Relaxed structures: Pm-3m Pd3Sn(100) on I-42d CuAlTe2(001)

9 cells of Pd3Sn(100) on 4 of CuAlTe2(001), with [001] along [100]; the film is strained by +0.5% and +0.5% in the plane and −0.4% along its normal. The learned potential PET-MAD placed the film on the substrate, for up to three pairs of terminations. DFT then relaxed up to 6 Å on each side of the interface, with the rest of the substrate held and the rest of the film rigid, and the same atoms of each slab alone.

The interface (28 Al, 28 Cu, 81 Pd, 27 Sn and 56 Te atoms), relaxed in r2SCAN+rVV10:
220
Lattice="12.0345 0 0 0 12.0345 0 0 0 46.08" pbc="T T F"
Te 4.414 4.869 7.109
Te 10.431 4.869 7.109
Te 4.414 10.886 7.109
Te 10.431 10.886 7.109
Cu 3.63 3.642 9.106
Cu 9.648 3.642 9.106
Cu 3.63 9.66 9.106
Cu 9.648 9.66 9.106
Al 5.474 5.573 9.201
Al 11.492 5.573 9.201
Al 5.474 11.591 9.201
Al 11.492 11.591 9.201
Te 1.518 4.511 10.428
Te 7.535 4.511 10.428
Te 1.518 10.528 10.428
Te 7.535 10.528 10.428
Te 4.419 1.603 10.47
Te 10.437 1.603 10.47
Te 4.419 7.62 10.47
Te 10.437 7.62 10.47
Cu 2.993 6.016 11.927
Cu 9.01 6.016 11.927
Cu 2.993 12.033 11.927
Cu 9.01 12.033 11.927
Al 0.026 3.001 11.974
Al 6.043 3.001 11.974
Al 0.026 9.018 11.974
Al 6.043 9.018 11.974
Te 1.504 1.451 13.456
Te 7.522 1.451 13.456
Te 4.513 4.566 13.456
Te 10.53 4.566 13.456
Te 1.504 7.468 13.456
Te 7.522 7.468 13.456
Te 4.513 10.584 13.456
Te 10.53 10.584 13.456
Cu 0 0 14.951
Cu 6.017 0 14.951
Al 3.009 3.009 14.951
Al 9.026 3.009 14.951
Cu 0 6.017 14.951
Cu 6.017 6.017 14.951
Al 3.009 9.026 14.951
Al 9.026 9.026 14.951
Te 4.566 1.504 16.446
Te 10.584 1.504 16.446
Te 1.451 4.513 16.446
Te 7.468 4.513 16.446
Te 4.566 7.522 16.446
Te 10.584 7.522 16.446
Te 1.451 10.53 16.446
Te 7.468 10.53 16.446
Al 3.009 0 17.941
Al 9.026 0 17.941
Cu 0 3.009 17.941
Cu 6.017 3.009 17.941
Al 3.009 6.017 17.941
Al 9.026 6.017 17.941
Cu 0 9.026 17.941
Cu 6.017 9.026 17.941
Te 1.504 1.558 19.436
Te 7.522 1.558 19.436
Te 4.513 4.459 19.436
Te 10.53 4.459 19.436
Te 1.504 7.575 19.436
Te 7.522 7.575 19.436
Te 4.513 10.477 19.436
Te 10.53 10.477 19.436
Al 0 0 20.932
Al 6.017 0 20.932
Cu 3.009 3.009 20.932
Cu 9.026 3.009 20.932
Al 0 6.017 20.932
Al 6.017 6.017 20.932
Cu 3.009 9.026 20.932
Cu 9.026 9.026 20.932
Te 4.459 1.504 22.427
Te 10.477 1.504 22.427
Te 1.558 4.513 22.427
Te 7.575 4.513 22.427
Te 4.459 7.522 22.427
Te 10.477 7.522 22.427
Te 1.558 10.53 22.427
Te 7.575 10.53 22.427
Al 6.1 2.93 23.809
Al 0.058 8.979 23.82
Al 11.901 3.218 23.915
Cu 3.077 5.966 23.944
Cu 9.105 12.029 23.886
Cu 3.081 11.956 23.98
Cu 8.93 6.081 24.094
Al 6.037 8.924 24.166
Te 10.066 9.943 25.073
Cu 11.448 0.002 25.165
Te 7.379 1.247 25.231
Te 1.343 1.637 25.336
Te 4.681 4.377 25.387
Te 1.616 7.611 25.366
Te 10.668 4.746 25.616
Te 4.41 10.536 25.649
Te 7.444 7.323 25.843
Cu 5.673 0.384 27.006
Cu 6.37 5.208 27.204
Cu 11.987 6.724 27.204
Te 2.146 5.003 27.368
Al 2.757 9.033 27.377
Te 8.331 3.1 27.494
Al 10.19 8.603 27.472
Te 0.436 11.02 27.504
Al 0.183 2.803 27.604
Al 4.373 2.8 27.604
Te 8.055 10.903 27.598
Pd 0.273 8.808 28.903
Pd 4.279 0.865 29.114
Pd 2.28 2.871 29.054
Pd 6.281 2.922 29.107
Pd 4.285 4.943 29.059
Pd 6.257 6.941 29.124
Pd 2.317 7.001 29.076
Pd 8.292 8.797 29.1
Pd 10.292 10.845 29.103
Pd 2.408 10.869 29.142
Pd 0.28 0.895 29.243
Pd 8.266 0.929 29.196
Pd 10.31 2.864 29.193
Pd 0.219 4.878 29.167
Pd 8.26 5.031 29.187
Pd 10.293 6.865 29.171
Pd 4.3 8.877 29.229
Pd 6.145 10.898 29.262
Sn 6.268 4.963 31.036
Sn 2.312 0.893 31.079
Sn 6.248 0.903 31.074
Sn 10.282 0.859 31.103
Pd 0.295 2.903 31.137
Pd 4.282 2.938 31.122
Sn 2.288 4.906 31.1
Sn 10.271 4.891 31.101
Pd 0.331 6.943 31.1
Sn 2.3 8.913 31.097
Sn 6.295 8.879 31.125
Sn 10.307 8.87 31.068
Pd 0.26 10.798 31.116
Pd 8.323 10.891 31.121
Pd 8.263 2.91 31.165
Pd 4.256 6.845 31.156
Pd 8.29 6.945 31.162
Pd 4.256 10.948 31.201
Pd 0.274 0.875 33.056
Pd 4.278 0.909 33.117
Pd 8.287 0.887 33.083
Pd 2.269 2.893 33.097
Pd 6.278 2.9 33.102
Pd 10.307 2.886 33.094
Pd 0.266 4.908 33.08
Pd 4.278 4.889 33.126
Pd 8.284 4.905 33.098
Pd 2.272 6.902 33.117
Pd 6.279 6.899 33.118
Pd 10.309 6.896 33.088
Pd 0.258 8.889 33.126
Pd 4.283 8.905 33.101
Pd 8.301 8.922 33.118
Pd 2.252 10.912 33.108
Pd 6.296 10.926 33.091
Pd 10.304 10.917 33.096
Sn 2.276 0.887 35.04
Sn 6.287 0.887 35.04
Sn 10.299 0.887 35.04
Sn 2.276 4.899 35.04
Sn 6.287 4.899 35.04
Sn 10.299 4.899 35.04
Sn 2.276 8.911 35.04
Sn 6.287 8.911 35.04
Sn 10.299 8.911 35.04
Pd 0.267 2.895 35.076
Pd 4.279 2.895 35.076
Pd 8.29 2.895 35.076
Pd 0.267 6.907 35.076
Pd 4.279 6.907 35.076
Pd 8.29 6.907 35.076
Pd 0.267 10.918 35.076
Pd 4.279 10.918 35.076
Pd 8.29 10.918 35.076
Pd 0.275 0.889 37.055
Pd 4.286 0.889 37.055
Pd 8.298 0.889 37.055
Pd 2.278 2.893 37.053
Pd 6.29 2.893 37.053
Pd 10.301 2.893 37.053
Pd 0.275 4.9 37.055
Pd 4.286 4.9 37.055
Pd 8.298 4.9 37.055
Pd 2.278 6.905 37.053
Pd 6.29 6.905 37.053
Pd 10.301 6.905 37.053
Pd 0.275 8.912 37.055
Pd 4.286 8.912 37.055
Pd 8.298 8.912 37.055
Pd 2.278 10.917 37.053
Pd 6.29 10.917 37.053
Pd 10.301 10.917 37.053
Sn 2.279 0.887 38.971
Sn 6.29 0.887 38.971
Sn 10.302 0.887 38.971
Pd 0.271 2.896 39.002
Pd 4.282 2.896 39.002
Pd 8.294 2.896 39.002
Sn 2.279 4.899 38.971
Sn 6.29 4.899 38.971
Sn 10.302 4.899 38.971
Pd 0.271 6.908 39.002
Pd 4.282 6.908 39.002
Pd 8.294 6.908 39.002
Sn 2.279 8.911 38.971
Sn 6.29 8.911 38.971
Sn 10.302 8.911 38.971
Pd 0.271 10.919 39.002
Pd 4.282 10.919 39.002
Pd 8.294 10.919 39.002

The strained slab of Pm-3m Pd3Sn(100) alone (81 Pd and 27 Sn atoms), relaxed in r2SCAN+rVV10:
108
Lattice="12.0345 0 0 0 12.0345 0 0 0 23.04" pbc="T T F"
Pd 0.281 0.884 6.626
Pd 4.293 0.884 6.626
Pd 8.304 0.884 6.626
Pd 2.287 2.889 6.626
Pd 6.298 2.889 6.626
Pd 10.31 2.889 6.626
Pd 0.281 4.895 6.626
Pd 4.293 4.895 6.626
Pd 8.304 4.895 6.626
Pd 2.287 6.901 6.626
Pd 6.298 6.901 6.626
Pd 10.31 6.901 6.626
Pd 0.281 8.907 6.626
Pd 4.293 8.907 6.626
Pd 8.304 8.907 6.626
Pd 2.287 10.912 6.626
Pd 6.298 10.912 6.626
Pd 10.31 10.912 6.626
Sn 2.287 0.884 8.443
Sn 6.298 0.884 8.443
Sn 10.31 0.884 8.443
Sn 2.287 4.895 8.443
Sn 6.298 4.895 8.443
Sn 10.31 4.895 8.443
Sn 2.287 8.907 8.443
Sn 6.298 8.907 8.443
Sn 10.31 8.907 8.443
Pd 0.281 2.89 8.558
Pd 4.293 2.89 8.558
Pd 8.304 2.89 8.558
Pd 0.281 6.901 8.558
Pd 4.293 6.901 8.558
Pd 8.304 6.901 8.558
Pd 0.281 10.913 8.558
Pd 4.293 10.913 8.558
Pd 8.304 10.913 8.558
Pd 0.281 0.884 10.507
Pd 4.293 0.884 10.507
Pd 8.305 0.884 10.507
Pd 2.287 2.889 10.507
Pd 6.298 2.889 10.507
Pd 10.309 2.889 10.507
Pd 0.281 4.896 10.507
Pd 4.293 4.896 10.507
Pd 8.305 4.896 10.507
Pd 2.287 6.901 10.507
Pd 6.298 6.901 10.507
Pd 10.309 6.901 10.507
Pd 0.281 8.907 10.507
Pd 4.293 8.907 10.507
Pd 8.305 8.907 10.507
Pd 2.287 10.912 10.507
Pd 6.298 10.912 10.507
Pd 10.309 10.912 10.507
Sn 2.288 0.883 12.437
Sn 6.3 0.883 12.437
Sn 10.312 0.883 12.437
Sn 2.288 4.894 12.437
Sn 6.3 4.894 12.437
Sn 10.312 4.894 12.437
Sn 2.288 8.906 12.437
Sn 6.3 8.906 12.437
Sn 10.312 8.906 12.437
Pd 0.28 2.89 12.473
Pd 4.291 2.89 12.473
Pd 8.303 2.89 12.473
Pd 0.28 6.902 12.473
Pd 4.291 6.902 12.473
Pd 8.303 6.902 12.473
Pd 0.28 10.914 12.473
Pd 4.291 10.914 12.473
Pd 8.303 10.914 12.473
Pd 0.287 0.884 14.452
Pd 4.299 0.884 14.452
Pd 8.31 0.884 14.452
Pd 2.291 2.889 14.45
Pd 6.302 2.889 14.45
Pd 10.314 2.889 14.45
Pd 0.287 4.896 14.452
Pd 4.299 4.896 14.452
Pd 8.31 4.896 14.452
Pd 2.291 6.9 14.45
Pd 6.302 6.9 14.45
Pd 10.314 6.9 14.45
Pd 0.287 8.907 14.452
Pd 4.299 8.907 14.452
Pd 8.31 8.907 14.452
Pd 2.291 10.912 14.45
Pd 6.302 10.912 14.45
Pd 10.314 10.912 14.45
Sn 2.291 0.883 16.368
Sn 6.303 0.883 16.368
Sn 10.314 0.883 16.368
Pd 0.283 2.892 16.399
Pd 4.295 2.892 16.399
Pd 8.306 2.892 16.399
Sn 2.291 4.894 16.368
Sn 6.303 4.894 16.368
Sn 10.314 4.894 16.368
Pd 0.283 6.903 16.399
Pd 4.295 6.903 16.399
Pd 8.306 6.903 16.399
Sn 2.291 8.906 16.368
Sn 6.303 8.906 16.368
Sn 10.314 8.906 16.368
Pd 0.283 10.915 16.399
Pd 4.295 10.915 16.399
Pd 8.306 10.915 16.399

The interface (28 Al, 28 Cu, 81 Pd, 27 Sn and 56 Te atoms), relaxed in r2SCAN+rVV10:
220
Lattice="12.0345 0 0 0 12.0345 0 0 0 46.08" pbc="T T F"
Te 4.414 4.869 6.894
Te 10.431 4.869 6.894
Te 4.414 10.886 6.894
Te 10.431 10.886 6.894
Cu 3.63 3.642 8.891
Cu 9.648 3.642 8.891
Cu 3.63 9.66 8.891
Cu 9.648 9.66 8.891
Al 5.474 5.573 8.986
Al 11.492 5.573 8.986
Al 5.474 11.591 8.986
Al 11.492 11.591 8.986
Te 1.518 4.511 10.213
Te 7.535 4.511 10.213
Te 1.518 10.528 10.213
Te 7.535 10.528 10.213
Te 4.419 1.603 10.255
Te 10.437 1.603 10.255
Te 4.419 7.62 10.255
Te 10.437 7.62 10.255
Cu 2.993 6.016 11.712
Cu 9.01 6.016 11.712
Cu 2.993 12.033 11.712
Cu 9.01 12.033 11.712
Al 0.026 3.001 11.76
Al 6.043 3.001 11.76
Al 0.026 9.018 11.76
Al 6.043 9.018 11.76
Te 1.504 1.451 13.241
Te 7.522 1.451 13.241
Te 4.513 4.566 13.241
Te 10.53 4.566 13.241
Te 1.504 7.468 13.241
Te 7.522 7.468 13.241
Te 4.513 10.584 13.241
Te 10.53 10.584 13.241
Cu 0 0 14.736
Cu 6.017 0 14.736
Al 3.009 3.009 14.736
Al 9.026 3.009 14.736
Cu 0 6.017 14.736
Cu 6.017 6.017 14.736
Al 3.009 9.026 14.736
Al 9.026 9.026 14.736
Te 4.566 1.504 16.232
Te 10.584 1.504 16.232
Te 1.451 4.513 16.232
Te 7.468 4.513 16.232
Te 4.566 7.522 16.232
Te 10.584 7.522 16.232
Te 1.451 10.53 16.232
Te 7.468 10.53 16.232
Al 3.009 0 17.727
Al 9.026 0 17.727
Cu 0 3.009 17.727
Cu 6.017 3.009 17.727
Al 3.009 6.017 17.727
Al 9.026 6.017 17.727
Cu 0 9.026 17.727
Cu 6.017 9.026 17.727
Te 1.504 1.558 19.222
Te 7.522 1.558 19.222
Te 4.513 4.459 19.222
Te 10.53 4.459 19.222
Te 1.504 7.575 19.222
Te 7.522 7.575 19.222
Te 4.513 10.477 19.222
Te 10.53 10.477 19.222
Al 0 0 20.717
Al 6.017 0 20.717
Cu 3.009 3.009 20.717
Cu 9.026 3.009 20.717
Al 0 6.017 20.717
Al 6.017 6.017 20.717
Cu 3.009 9.026 20.717
Cu 9.026 9.026 20.717
Te 4.459 1.504 22.212
Te 10.477 1.504 22.212
Te 1.558 4.513 22.212
Te 7.575 4.513 22.212
Te 4.459 7.522 22.212
Te 10.477 7.522 22.212
Te 1.558 10.53 22.212
Te 7.575 10.53 22.212
Al 0 9.058 23.61
Cu 9 0.003 23.747
Al 6.082 2.954 23.726
Al 12 3.069 23.736
Cu 3.027 5.977 23.653
Cu 8.946 6.055 23.713
Al 6.045 9.077 23.706
Cu 2.942 0.036 23.76
Te 1.401 7.406 25.013
Te 4.401 4.391 25.138
Te 10.505 4.669 25.203
Te 7.456 7.503 25.244
Te 10.505 10.434 25.158
Te 4.553 10.628 25.203
Te 1.296 1.381 25.291
Te 7.606 1.503 25.334
Al 3.462 8.475 26.395
Cu 5.436 6.766 26.734
Al 2.928 2.829 26.792
Cu 11.49 6.58 26.77
Al 9.609 8.32 26.804
Cu 5.974 0.049 26.86
Cu 11.739 11.986 26.945
Al 9.23 3.135 26.991
Te 1.604 10.233 27.32
Te 6.928 4.626 27.391
Te 8.176 10.783 27.435
Te 1.851 5.222 27.479
Pd 3.523 7.126 28.413
Pd 10.287 7.31 29.033
Pd 2.473 3.023 29.197
Pd 10.221 3.016 29.243
Pd 10.267 11.301 29.221
Sn 0.294 1.12 29.339
Sn 4.43 1.155 29.264
Pd 6.267 7.112 29.371
Pd 6.294 11.24 29.361
Pd 2.54 11.357 29.441
Pd 6.263 3.083 29.464
Sn 11.943 5.119 29.493
Sn 0.212 9.114 29.505
Sn 4.383 9.307 29.539
Sn 8.294 1.2 29.604
Sn 4.382 5.002 29.714
Sn 8.465 5.214 29.651
Sn 8.244 9.027 29.656
Pd 0.295 3.124 31.233
Pd 0.273 11.174 31.241
Pd 2.222 5.124 31.301
Pd 0.259 7.117 31.286
Pd 2.273 9.153 31.271
Pd 6.305 1.149 31.446
Pd 10.36 1.132 31.41
Pd 2.275 1.176 31.386
Pd 4.257 7.158 31.356
Pd 6.287 9.159 31.439
Pd 10.313 9.167 31.376
Pd 8.331 11.168 31.409
Pd 4.281 3.067 31.488
Pd 8.325 3.16 31.475
Pd 6.341 5.138 31.501
Pd 8.323 7.129 31.484
Pd 4.344 11.219 31.477
Pd 10.31 5.13 31.551
Pd 2.232 3.165 33.342
Pd 2.264 7.152 33.3
Pd 2.238 11.145 33.298
Pd 10.362 11.156 33.346
Sn 0.31 1.129 33.414
Sn 8.324 1.131 33.443
Pd 6.304 3.128 33.403
Pd 10.384 3.094 33.374
Sn 0.31 5.152 33.441
Sn 4.265 5.153 33.424
Pd 6.272 7.175 33.381
Pd 10.35 7.194 33.384
Sn 0.302 9.156 33.413
Sn 4.266 9.156 33.435
Pd 6.339 11.158 33.381
Sn 4.281 1.122 33.466
Sn 8.309 5.14 33.508
Sn 8.328 9.173 33.458
Pd 2.295 1.136 35.366
Pd 6.307 1.136 35.366
Pd 10.318 1.136 35.366
Pd 0.291 3.142 35.364
Pd 4.303 3.142 35.364
Pd 8.315 3.142 35.364
Pd 2.295 5.148 35.366
Pd 6.307 5.148 35.366
Pd 10.318 5.148 35.366
Pd 0.291 7.154 35.364
Pd 4.303 7.154 35.364
Pd 8.315 7.154 35.364
Pd 2.295 9.159 35.366
Pd 6.307 9.159 35.366
Pd 10.318 9.159 35.366
Pd 0.291 11.165 35.364
Pd 4.303 11.165 35.364
Pd 8.315 11.165 35.364
Pd 2.299 3.142 37.311
Pd 6.31 3.142 37.311
Pd 10.322 3.142 37.311
Pd 2.299 7.154 37.311
Pd 6.31 7.154 37.311
Pd 10.322 7.154 37.311
Pd 2.299 11.165 37.311
Pd 6.31 11.165 37.311
Pd 10.322 11.165 37.311
Sn 0.291 1.136 37.39
Sn 4.303 1.136 37.39
Sn 8.314 1.136 37.39
Sn 0.291 5.147 37.39
Sn 4.303 5.147 37.39
Sn 8.314 5.147 37.39
Sn 0.291 9.159 37.39
Sn 4.303 9.159 37.39
Sn 8.314 9.159 37.39
Pd 2.297 1.136 39.22
Pd 6.309 1.136 39.22
Pd 10.32 1.136 39.22
Pd 0.293 3.14 39.221
Pd 4.304 3.14 39.221
Pd 8.316 3.14 39.221
Pd 2.297 5.148 39.22
Pd 6.309 5.148 39.22
Pd 10.32 5.148 39.22
Pd 0.293 7.151 39.221
Pd 4.304 7.151 39.221
Pd 8.316 7.151 39.221
Pd 2.297 9.159 39.22
Pd 6.309 9.159 39.22
Pd 10.32 9.159 39.22
Pd 0.293 11.163 39.221
Pd 4.304 11.163 39.221
Pd 8.316 11.163 39.221

The strained slab of Pm-3m Pd3Sn(100) alone (81 Pd and 27 Sn atoms), relaxed in r2SCAN+rVV10:
108
Lattice="12.0345 0 0 0 12.0345 0 0 0 23.04" pbc="T T F"
Pd 2.294 3.139 6.61
Pd 6.305 3.138 6.61
Pd 10.317 3.138 6.61
Pd 2.296 7.149 6.61
Pd 6.302 7.149 6.61
Pd 10.318 7.149 6.609
Pd 2.294 11.161 6.61
Pd 6.305 11.161 6.61
Pd 10.317 11.161 6.61
Sn 0.288 1.132 6.705
Sn 4.3 1.132 6.705
Sn 8.311 1.132 6.705
Sn 0.288 5.144 6.705
Sn 4.3 5.144 6.705
Sn 8.311 5.143 6.704
Sn 0.288 9.155 6.705
Sn 4.3 9.155 6.705
Sn 8.311 9.155 6.704
Pd 2.294 1.132 8.585
Pd 6.305 1.132 8.586
Pd 10.317 1.132 8.586
Pd 0.288 3.138 8.586
Pd 4.3 3.138 8.586
Pd 8.311 3.138 8.586
Pd 2.294 5.144 8.587
Pd 6.306 5.144 8.586
Pd 10.317 5.144 8.586
Pd 0.288 7.149 8.586
Pd 4.3 7.15 8.589
Pd 8.311 7.149 8.584
Pd 2.294 9.155 8.586
Pd 6.306 9.155 8.585
Pd 10.317 9.155 8.585
Pd 0.288 11.161 8.586
Pd 4.3 11.161 8.586
Pd 8.311 11.161 8.586
Pd 2.294 3.138 10.518
Pd 6.306 3.138 10.518
Pd 10.317 3.138 10.518
Pd 2.293 7.15 10.519
Pd 6.307 7.15 10.518
Pd 10.316 7.15 10.518
Pd 2.294 11.161 10.518
Pd 6.306 11.161 10.518
Pd 10.317 11.161 10.518
Sn 0.288 1.132 10.663
Sn 4.299 1.132 10.663
Sn 8.311 1.132 10.663
Sn 0.288 5.144 10.663
Sn 4.299 5.144 10.664
Sn 8.311 5.144 10.663
Sn 0.288 9.155 10.663
Sn 4.299 9.155 10.663
Sn 8.311 9.155 10.663
Pd 2.293 1.132 12.548
Pd 6.304 1.132 12.548
Pd 10.316 1.132 12.548
Pd 0.289 3.138 12.547
Pd 4.3 3.138 12.547
Pd 8.312 3.138 12.547
Pd 2.293 5.144 12.548
Pd 6.304 5.144 12.548
Pd 10.316 5.144 12.548
Pd 0.289 7.15 12.547
Pd 4.3 7.15 12.547
Pd 8.312 7.15 12.547
Pd 2.293 9.155 12.548
Pd 6.304 9.155 12.548
Pd 10.316 9.155 12.548
Pd 0.289 11.161 12.547
Pd 4.3 11.161 12.547
Pd 8.312 11.161 12.547
Pd 2.296 3.138 14.494
Pd 6.308 3.138 14.494
Pd 10.319 3.138 14.494
Pd 2.296 7.15 14.494
Pd 6.308 7.15 14.494
Pd 10.319 7.15 14.494
Pd 2.296 11.161 14.494
Pd 6.308 11.161 14.494
Pd 10.319 11.161 14.494
Sn 0.289 1.132 14.573
Sn 4.3 1.132 14.573
Sn 8.312 1.132 14.573
Sn 0.289 5.143 14.573
Sn 4.3 5.143 14.573
Sn 8.312 5.143 14.573
Sn 0.289 9.155 14.573
Sn 4.3 9.155 14.573
Sn 8.312 9.155 14.573
Pd 2.295 1.132 16.403
Pd 6.306 1.132 16.403
Pd 10.318 1.132 16.403
Pd 0.29 3.136 16.403
Pd 4.302 3.136 16.403
Pd 8.313 3.136 16.403
Pd 2.295 5.144 16.403
Pd 6.306 5.144 16.403
Pd 10.318 5.144 16.403
Pd 0.29 7.147 16.403
Pd 4.302 7.147 16.403
Pd 8.313 7.147 16.403
Pd 2.295 9.155 16.403
Pd 6.306 9.155 16.403
Pd 10.318 9.155 16.403
Pd 0.29 11.159 16.403
Pd 4.302 11.159 16.403
Pd 8.313 11.159 16.403
